Relaxed structures from a DFT study of Mg on Rh's site at the 1/2⟨110⟩ 60° dislocation in Rh (Fm-3m)

They can include metastable forms and reference structures, such as a clean host or a free molecule. Learned potentials proposed many of the starting structures, and made any amorphous part.

The defect in the dipole's cell (MgRh629), relaxed in PBEsol with the first 420 atoms held:
630
Lattice="40.6923 0 -0.6684 1.2043 26.2167 0.6924 0 0 8.0214" pbc="T T T"
Rh 19.523 1.009 -0.283
Rh 39.639 9.877 -0.299
Rh 29.058 0.848 -0.168
Rh 24.29 0.858 -0.246
Rh 25.884 3.016 -0.175
Rh 21.156 3.115 -0.21
Rh 22.783 5.244 -0.15
Rh 38.204 7.618 -0.202
Rh 35.098 9.699 -0.171
Rh 36.579 11.949 -0.233
Rh 33.828 0.95 -0.06
Rh 30.61 3.037 -0.112
Rh 35.337 3.162 -0.056
Rh 27.461 5.187 -0.125
Rh 32.133 5.243 -0.098
Rh 36.815 5.379 -0.078
Rh 33.62 7.463 -0.122
Rh 38.6 1.124 0.007
Rh 40.088 3.338 0.003
Rh 2.021 7.829 0.24
Rh 33.509 24.956 0.602
Rh 0.868 5.543 0.703
Rh 35.343 20.712 0.672
Rh 36.815 22.917 0.705
Rh 38.303 25.131 0.701
Rh 2.701 1.299 0.774
Rh 40.088 20.876 0.786
Rh 41.566 23.092 0.764
Rh 7.524 1.367 0.937
Rh 4.237 3.482 0.891
Rh 40.325 14.306 0.942
Rh 38.699 18.637 0.91
Rh 17.13 1.117 1.041
Rh 12.33 1.321 1.006
Rh 9.119 3.534 1.036
Rh 40.47 7.722 1.049
Rh 38.845 12.043 1.031
Rh 37.264 16.377 1.008
Rh 26.672 0.838 1.121
Rh 21.91 0.917 1.071
Rh 23.523 3.05 1.142
Rh 18.78 3.206 1.115
Rh 13.991 3.427 1.091
Rh 5.761 5.64 1.101
Rh 37.373 9.78 1.11
Rh 35.793 14.118 1.095
Rh 31.446 0.884 1.229
Rh 28.246 3.013 1.191
Rh 25.124 5.201 1.198
Rh 29.797 5.202 1.227
Rh 20.435 5.313 1.179
Rh 34.471 5.305 1.249
Rh 15.682 5.508 1.171
Rh 10.679 5.668 1.161
Rh 31.317 7.41 1.23
Rh 35.918 7.533 1.186
Rh 13.092 7.872 1.235
Rh 32.817 9.634 1.207
Rh 34.31 11.87 1.167
Rh 36.211 1.033 1.312
Rh 32.972 3.09 1.255
Rh 37.709 3.246 1.306
Rh 39.172 5.462 1.281
Rh 8.712 7.89 1.279
Rh 14.644 9.988 1.295
Rh 10.167 10.113 1.344
Rh 4.257 7.856 1.431
Rh 5.706 10.07 1.444
Rh 7.198 12.293 1.428
Rh 11.697 12.292 1.371
Rh 13.247 14.443 1.402
Rh 8.709 14.504 1.432
Rh 2.382 25.305 1.436
Rh 2.685 12.212 1.54
Rh 4.172 14.444 1.496
Rh 1.112 16.556 1.548
Rh 5.676 16.668 1.478
Rh 10.244 16.691 1.451
Rh 2.59 18.792 1.498
Rh 7.199 18.879 1.478
Rh 11.812 18.861 1.483
Rh 4.077 21.012 1.474
Rh 13.427 21.012 1.526
Rh 8.749 21.069 1.501
Rh 5.6 23.218 1.488
Rh 7.151 25.407 1.544
Rh 1.209 9.975 1.613
Rh 15.054 23.141 1.586
Rh 10.326 23.24 1.551
Rh 11.919 25.398 1.622
Rh 16.687 25.248 1.658
Rh 31.1 24.913 1.846
Rh 34.413 22.821 1.972
Rh 35.906 25.035 1.999
Rh 0.304 1.219 2.051
Rh 1.797 3.434 2.077
Rh 37.731 20.793 2.1
Rh 39.194 23.009 2.075
Rh 40.692 25.222 2.07
Rh 5.11 1.342 2.204
Rh 40.986 18.722 2.196
Rh 9.931 1.367 2.315
Rh 6.673 3.512 2.323
Rh 3.327 5.594 2.303
Rh 41.111 12.137 2.288
Rh 39.531 16.474 2.272
Rh 36.434 18.532 2.334
Rh 24.29 0.858 2.428
Rh 19.523 1.009 2.391
Rh 14.732 1.227 2.363
Rh 16.392 3.313 2.441
Rh 11.568 3.517 2.406
Rh 39.639 9.877 2.374
Rh 36.579 11.949 2.441
Rh 38.059 14.212 2.351
Rh 35.003 16.28 2.438
Rh 29.058 0.848 2.506
Rh 25.884 3.016 2.499
Rh 21.156 3.115 2.464
Rh 22.783 5.244 2.524
Rh 27.461 5.187 2.549
Rh 18.073 5.403 2.511
Rh 13.223 5.612 2.504
Rh 8.193 5.663 2.482
Rh 38.204 7.618 2.472
Rh 35.098 9.699 2.502
Rh 33.828 0.95 2.613
Rh 30.61 3.037 2.562
Rh 35.337 3.162 2.617
Rh 32.133 5.243 2.576
Rh 36.815 5.379 2.596
Rh 33.62 7.463 2.552
Rh 15.296 7.746 2.563
Rh 10.905 7.923 2.589
Rh 38.6 1.124 2.681
Rh 40.088 3.338 2.677
Rh 6.492 7.859 2.666
Rh 7.936 10.096 2.723
Rh 12.404 10.082 2.652
Rh 9.446 12.31 2.731
Rh 4.946 12.263 2.812
Rh 6.442 14.485 2.795
Rh 10.978 14.492 2.751
Rh 3.393 16.621 2.843
Rh 7.96 16.694 2.798
Rh 12.528 16.655 2.783
Rh 4.893 18.845 2.82
Rh 9.506 18.885 2.816
Rh 1.739 20.95 2.801
Rh 6.413 21.054 2.822
Rh 3.238 23.165 2.794
Rh 4.764 25.371 2.82
Rh 2.021 7.829 2.913
Rh 3.464 10.04 2.855
Rh 1.901 14.385 2.884
Rh 11.086 21.055 2.852
Rh 7.963 23.243 2.859
Rh 12.687 23.206 2.908
Rh 9.538 25.418 2.928
Rh 14.3 25.339 2.979
Rh 35.343 20.712 3.346
Rh 33.509 24.956 3.276
Rh 2.701 1.299 3.447
Rh 0.868 5.543 3.376
Rh 36.815 22.917 3.379
Rh 41.566 23.092 3.438
Rh 38.303 25.131 3.375
Rh 40.088 20.876 3.459
Rh 7.524 1.367 3.611
Rh 4.237 3.482 3.565
Rh 40.325 14.306 3.616
Rh 38.699 18.637 3.584
Rh 21.91 0.917 3.744
Rh 17.13 1.117 3.714
Rh 12.33 1.321 3.679
Rh 9.119 3.534 3.71
Rh 40.47 7.722 3.722
Rh 38.845 12.043 3.705
Rh 37.264 16.377 3.682
Rh 26.672 0.838 3.795
Rh 23.523 3.05 3.816
Rh 18.78 3.206 3.788
Rh 13.991 3.427 3.765
Rh 15.682 5.508 3.845
Rh 5.761 5.64 3.775
Rh 10.679 5.668 3.835
Rh 37.373 9.78 3.784
Rh 34.31 11.87 3.84
Rh 35.793 14.118 3.769
Rh 31.446 0.884 3.903
Rh 28.247 3.013 3.864
Rh 32.972 3.09 3.929
Rh 25.124 5.201 3.871
Rh 29.797 5.202 3.901
Rh 20.435 5.313 3.852
Rh 34.471 5.305 3.923
Rh 31.317 7.41 3.904
Rh 35.918 7.533 3.86
Rh 13.092 7.872 3.909
Rh 32.817 9.634 3.881
Rh 36.211 1.033 3.985
Rh 37.709 3.246 3.98
Rh 39.172 5.462 3.955
Rh 8.712 7.89 3.953
Rh 14.644 9.988 3.969
Rh 10.167 10.113 4.018
Rh 11.697 12.292 4.044
Rh 4.257 7.856 4.105
Rh 5.706 10.07 4.117
Rh 7.198 12.293 4.102
Rh 13.247 14.443 4.076
Rh 8.709 14.504 4.106
Rh 10.244 16.691 4.125
Rh 4.077 21.012 4.148
Rh 2.382 25.305 4.11
Rh 2.685 12.212 4.213
Rh 4.172 14.444 4.17
Rh 1.112 16.556 4.222
Rh 5.676 16.668 4.152
Rh 2.59 18.792 4.172
Rh 7.199 18.879 4.152
Rh 11.812 18.861 4.156
Rh 13.427 21.012 4.2
Rh 8.749 21.069 4.175
Rh 5.6 23.218 4.161
Rh 10.326 23.24 4.225
Rh 7.151 25.407 4.217
Rh 1.209 9.975 4.286
Rh 15.054 23.141 4.26
Rh 16.687 25.248 4.332
Rh 11.919 25.398 4.295
Rh 31.1 24.913 4.519
Rh 34.413 22.821 4.646
Rh 0.304 1.219 4.725
Rh 39.194 23.009 4.749
Rh 35.906 25.035 4.672
Rh 40.692 25.222 4.744
Rh 1.797 3.434 4.751
Rh 37.731 20.793 4.774
Rh 5.11 1.342 4.877
Rh 39.531 16.474 4.946
Rh 40.986 18.722 4.87
Rh 14.732 1.227 5.036
Rh 9.931 1.367 4.989
Rh 6.672 3.512 4.996
Rh 3.327 5.594 4.977
Rh 39.639 9.877 5.048
Rh 41.111 12.137 4.962
Rh 38.059 14.212 5.025
Rh 36.434 18.532 5.008
Rh 24.29 0.858 5.102
Rh 19.523 1.009 5.065
Rh 21.156 3.115 5.138
Rh 16.392 3.313 5.115
Rh 11.568 3.517 5.079
Rh 38.204 7.618 5.146
Rh 36.579 11.949 5.114
Rh 35.003 16.28 5.112
Rh 29.058 0.848 5.18
Rh 25.884 3.016 5.173
Rh 30.61 3.037 5.236
Rh 22.783 5.244 5.198
Rh 27.461 5.187 5.223
Rh 32.133 5.243 5.25
Rh 18.073 5.403 5.184
Rh 13.223 5.612 5.177
Rh 8.193 5.663 5.156
Rh 33.62 7.463 5.226
Rh 15.296 7.746 5.237
Rh 35.098 9.699 5.176
Rh 33.828 0.95 5.287
Rh 35.337 3.162 5.291
Rh 40.088 3.338 5.35
Rh 36.815 5.379 5.27
Rh 6.492 7.859 5.34
Rh 10.905 7.923 5.263
Rh 12.404 10.082 5.325
Rh 38.6 1.124 5.354
Rh 7.936 10.096 5.397
Rh 9.446 12.31 5.404
Rh 10.978 14.492 5.425
Rh 3.464 10.04 5.529
Rh 4.946 12.263 5.486
Rh 6.442 14.485 5.469
Rh 3.393 16.621 5.517
Rh 7.96 16.694 5.472
Rh 12.528 16.655 5.456
Rh 4.893 18.845 5.494
Rh 9.506 18.885 5.49
Rh 1.739 20.95 5.475
Rh 6.413 21.054 5.496
Rh 11.086 21.055 5.526
Rh 3.238 23.165 5.468
Rh 7.963 23.243 5.533
Rh 4.764 25.371 5.494
Rh 2.021 7.829 5.587
Rh 1.901 14.385 5.557
Rh 12.687 23.206 5.582
Rh 9.538 25.418 5.602
Rh 14.3 25.339 5.653
Rh 33.509 24.956 5.95
Rh 0.868 5.543 6.05
Rh 35.343 20.712 6.02
Rh 38.303 25.131 6.049
Rh 2.701 1.299 6.121
Rh 40.088 20.876 6.133
Rh 36.815 22.917 6.052
Rh 41.566 23.092 6.112
Rh 4.237 3.482 6.239
Rh 7.524 1.367 6.284
Rh 40.325 14.306 6.29
Rh 38.699 18.637 6.258
Rh 21.91 0.917 6.418
Rh 17.13 1.117 6.388
Rh 12.33 1.321 6.353
Rh 13.991 3.427 6.438
Rh 9.119 3.534 6.383
Rh 5.761 5.64 6.449
Rh 40.47 7.722 6.396
Rh 38.845 12.043 6.378
Rh 35.793 14.118 6.442
Rh 37.264 16.377 6.356
Rh 26.672 0.838 6.469
Rh 23.523 3.05 6.489
Rh 28.247 3.013 6.538
Rh 18.78 3.206 6.462
Rh 25.124 5.201 6.545
Rh 20.435 5.313 6.526
Rh 15.682 5.508 6.518
Rh 10.679 5.668 6.509
Rh 35.918 7.533 6.533
Rh 37.373 9.78 6.457
Rh 34.31 11.87 6.514
Rh 31.446 0.884 6.576
Rh 32.972 3.09 6.603
Rh 29.797 5.202 6.575
Rh 34.471 5.305 6.596
Rh 39.172 5.462 6.629
Rh 31.317 7.41 6.577
Rh 8.712 7.89 6.627
Rh 13.092 7.872 6.583
Rh 32.817 9.634 6.554
Rh 14.644 9.988 6.643
Rh 36.211 1.033 6.659
Rh 37.709 3.246 6.654
Rh 10.167 10.113 6.691
Rh 11.697 12.292 6.718
Rh 4.257 7.856 6.778
Rh 5.706 10.071 6.791
Rh 7.198 12.293 6.775
Rh 4.172 14.444 6.843
Rh 13.247 14.443 6.75
Rh 8.709 14.504 6.78
Rh 5.676 16.668 6.826
Rh 10.244 16.691 6.799
Rh 2.59 18.792 6.846
Rh 7.199 18.879 6.826
Rh 11.812 18.861 6.83
Rh 4.077 21.012 6.821
Rh 8.749 21.069 6.848
Rh 5.6 23.218 6.835
Rh 2.382 25.305 6.784
Rh 2.685 12.212 6.887
Rh 1.112 16.556 6.895
Rh 13.427 21.012 6.874
Rh 15.054 23.141 6.934
Rh 10.326 23.24 6.898
Rh 7.151 25.407 6.891
Rh 1.209 9.975 6.96
Rh 16.687 25.248 7.006
Rh 11.919 25.398 6.969
Rh 31.1 24.913 7.193
Rh 34.413 22.821 7.319
Rh 35.906 25.035 7.346
Rh 0.304 1.219 7.398
Rh 1.797 3.434 7.424
Rh 37.731 20.793 7.447
Rh 39.194 23.009 7.422
Rh 40.692 25.222 7.417
Rh 40.986 18.722 7.544
Rh 5.11 1.342 7.551
Rh 41.111 12.137 7.635
Rh 39.531 16.474 7.62
Rh 14.732 1.227 7.71
Rh 9.931 1.367 7.662
Rh 6.672 3.512 7.67
Rh 3.327 5.594 7.651
Rh 38.059 14.212 7.698
Rh 36.434 18.532 7.681
Rh 16.392 3.313 7.788
Rh 11.568 3.517 7.753
Rh 8.193 5.663 7.829
Rh 35.003 16.28 7.785
Rh 18.073 5.403 7.858
Rh 13.223 5.612 7.851
Rh 15.296 7.746 7.911
Rh 10.905 7.924 7.936
Rh 6.492 7.859 8.014
Rh 12.404 10.082 7.999
Rh 7.936 10.096 8.07
Rh 9.446 12.31 8.078
Rh 6.442 14.485 8.143
Rh 10.978 14.492 8.1
Rh 7.96 16.694 8.146
Rh 12.528 16.655 8.131
Rh 1.739 20.95 8.149
Rh 3.238 23.165 8.142
Rh 3.464 10.04 8.202
Rh 4.946 12.263 8.16
Rh 1.901 14.385 8.232
Rh 3.393 16.621 8.191
Rh 4.893 18.845 8.168
Rh 9.506 18.885 8.164
Rh 6.413 21.054 8.171
Rh 11.086 21.055 8.2
Rh 7.963 23.243 8.207
Rh 4.764 25.371 8.168
Rh 12.687 23.206 8.256
Rh 14.3 25.339 8.327
Rh 9.538 25.418 8.276
Rh 33.526 14.042 -0.163
Rh 24.398 7.394 -0.107
Rh 29.012 7.377 -0.103
Rh 19.805 7.523 -0.113
Rh 25.968 9.56 -0.078
Rh 30.535 9.586 -0.103
Rh 21.406 9.661 -0.065
Rh 27.501 11.752 -0.058
Rh 32.039 11.811 -0.12
Rh 29.012 13.963 -0.051
Rh 22.965 11.81 -0.027
Rh 24.516 13.948 0.008
Rh 26.05 16.144 0.034
Rh 21.564 16.277 0.088
Rh 27.506 18.363 0.099
Rh 23.118 18.409 0.155
Rh 25.526 20.593 0.221
Rh 30.447 20.615 0.274
Rh 27.092 22.722 0.34
Rh 22.216 22.835 0.286
Rh 23.881 24.936 0.371
Rh 28.687 24.89 0.439
Rh 31.972 22.773 0.483
Rh 34.191 18.426 1.138
Rh 22.096 7.445 1.226
Rh 26.705 7.371 1.234
Rh 17.535 7.625 1.224
Rh 31.267 13.991 1.237
Rh 32.746 16.215 1.197
Rh 23.682 9.595 1.266
Rh 28.252 9.56 1.25
Rh 19.139 9.757 1.275
Rh 25.237 11.749 1.3
Rh 29.77 11.77 1.253
Rh 20.702 11.897 1.318
Rh 16.197 12.117 1.341
Rh 26.762 13.946 1.322
Rh 28.285 16.158 1.329
Rh 22.267 14.043 1.351
Rh 17.765 14.252 1.382
Rh 23.808 16.178 1.403
Rh 19.317 16.39 1.435
Rh 14.807 16.589 1.444
Rh 25.307 18.319 1.449
Rh 29.723 18.4 1.386
Rh 20.912 18.509 1.494
Rh 16.405 18.732 1.489
Rh 18.137 20.854 1.539
Rh 28.012 20.591 1.569
Rh 22.981 20.661 1.555
Rh 24.645 22.742 1.645
Rh 19.817 22.944 1.61
Rh 32.882 20.66 1.743
Rh 29.534 22.742 1.726
Rh 26.28 24.889 1.735
Rh 21.477 25.031 1.688
Rh 33.526 14.042 2.511
Rh 24.399 7.393 2.566
Rh 29.012 7.377 2.571
Rh 19.806 7.524 2.561
Rh 25.965 9.569 2.597
Rh 30.535 9.587 2.571
Rh 21.406 9.667 2.607
Rh 16.886 9.868 2.619
Rh 27.507 11.75 2.616
Rh 22.965 11.815 2.646
Rh 32.039 11.81 2.554
Rh 29.016 13.956 2.621
Rh 30.498 16.184 2.608
Rh 31.955 18.398 2.62
Rh 18.447 12.002 2.666
Rh 13.949 12.223 2.691
Rh 24.515 13.966 2.677
Rh 20.015 14.14 2.709
Rh 15.51 14.36 2.73
Rh 26.046 16.14 2.707
Rh 21.57 16.273 2.756
Rh 17.081 16.498 2.775
Rh 23.122 18.391 2.818
Rh 27.5 18.362 2.772
Rh 18.673 18.636 2.828
Rh 14.115 18.808 2.824
Rh 25.517 20.58 2.889
Rh 30.448 20.616 2.947
Rh 20.527 20.751 2.881
Rh 15.775 20.944 2.872
Rh 17.429 23.051 2.936
Rh 27.087 22.719 3.014
Rh 22.225 22.828 2.959
Rh 23.88 24.936 3.044
Rh 19.08 25.139 3.01
Rh 28.684 24.888 3.112
Rh 31.972 22.773 3.157
Rh 34.19 18.426 3.812
Rh 22.096 7.446 3.9
Rh 26.704 7.371 3.906
Rh 17.535 7.625 3.897
Rh 23.682 9.596 3.94
Rh 28.252 9.56 3.925
Rh 19.139 9.757 3.948
Rh 29.77 11.77 3.929
Rh 31.267 13.991 3.912
Rh 32.746 16.214 3.868
Rh 25.238 11.749 3.964
Rh 20.701 11.897 3.994
Rh 16.197 12.117 4.014
Rh 26.765 13.944 3.989
Rh 22.266 14.043 4.04
Rh 28.286 16.158 3.995
Rh 17.764 14.251 4.058
Rh 23.811 16.173 4.068
Rh 19.317 16.389 4.103
Rh 14.807 16.589 4.115
Rh 25.305 18.322 4.149
Rh 29.721 18.4 4.06
Rh 20.916 18.508 4.157
Rh 16.404 18.732 4.164
Rh 28.012 20.591 4.243
Rh 22.971 20.658 4.222
Rh 18.137 20.854 4.215
Rh 24.641 22.741 4.319
Rh 19.817 22.944 4.284
Rh 32.882 20.661 4.417
Rh 29.535 22.743 4.399
Rh 26.278 24.889 4.409
Rh 21.478 25.031 4.361
Rh 24.398 7.394 5.24
Rh 29.011 7.377 5.245
Rh 19.805 7.523 5.234
Rh 30.535 9.586 5.245
Rh 32.039 11.811 5.228
Rh 33.526 14.042 5.185
Rh 25.967 9.56 5.272
Rh 21.406 9.662 5.279
Rh 16.886 9.868 5.293
Rh 22.965 11.81 5.319
Rh 27.501 11.752 5.291
Rh 18.444 12.003 5.339
Rh 24.519 13.942 5.339
Rh 29.012 13.963 5.297
Rh 30.509 16.185 5.282
Rh 31.955 18.4 5.294
Rh 13.949 12.223 5.365
Rh 20.014 14.14 5.384
Rh 15.51 14.359 5.404
Rh 26.052 16.139 5.374
Rh 21.565 16.273 5.427
Rh 27.503 18.361 5.446
Rh 17.069 16.499 5.45
Rh 23.126 18.406 5.491
Rh 18.678 18.632 5.501
Rh 14.114 18.808 5.498
Rh 15.774 20.943 5.546
Rh 25.528 20.597 5.558
Rh 30.447 20.615 5.621
Rh 20.528 20.746 5.555
Rh 22.215 22.835 5.636
Rh 17.43 23.051 5.61
Rh 27.093 22.723 5.688
Rh 23.879 24.936 5.718
Rh 19.079 25.14 5.684
Rh 31.972 22.773 5.83
Rh 28.686 24.89 5.786
Rh 32.747 16.215 6.544
Rh 34.191 18.426 6.486
Rh 22.096 7.446 6.573
Rh 26.705 7.37 6.581
Rh 17.535 7.625 6.571
Rh 23.683 9.601 6.614
Rh 28.251 9.561 6.598
Rh 19.141 9.761 6.622
Rh 25.233 11.76 6.645
Rh 29.769 11.77 6.602
Rh 31.265 13.991 6.585
Rh 20.695 11.882 6.666
Rh 16.197 12.117 6.688
Rh 22.255 14.013 6.704
Rh 26.756 13.954 6.668
Rh 17.766 14.255 6.73
Mg 23.808 16.164 6.745
Rh 28.275 16.162 6.676
Rh 29.72 18.398 6.733
Rh 19.327 16.386 6.779
Rh 14.806 16.589 6.79
Rh 25.309 18.35 6.812
Rh 20.924 18.501 6.834
Rh 16.406 18.732 6.837
Rh 28.014 20.592 6.915
Rh 22.996 20.65 6.895
Rh 18.137 20.853 6.888
Rh 24.643 22.743 6.993
Rh 19.817 22.943 6.958
Rh 21.477 25.031 7.035
Rh 32.882 20.661 7.091
Rh 29.537 22.743 7.073
Rh 26.281 24.889 7.082
Rh 16.886 9.867 7.966
Rh 18.445 12.003 8.015
Rh 13.949 12.223 8.038
Rh 30.51 16.185 7.953
Rh 31.955 18.401 7.969
Rh 20.015 14.141 8.055
Rh 15.511 14.359 8.078
Rh 17.07 16.499 8.122
Rh 18.678 18.632 8.174
Rh 14.114 18.808 8.171
Rh 20.53 20.747 8.228
Rh 15.774 20.943 8.219
Rh 17.43 23.051 8.283
Rh 19.08 25.14 8.357
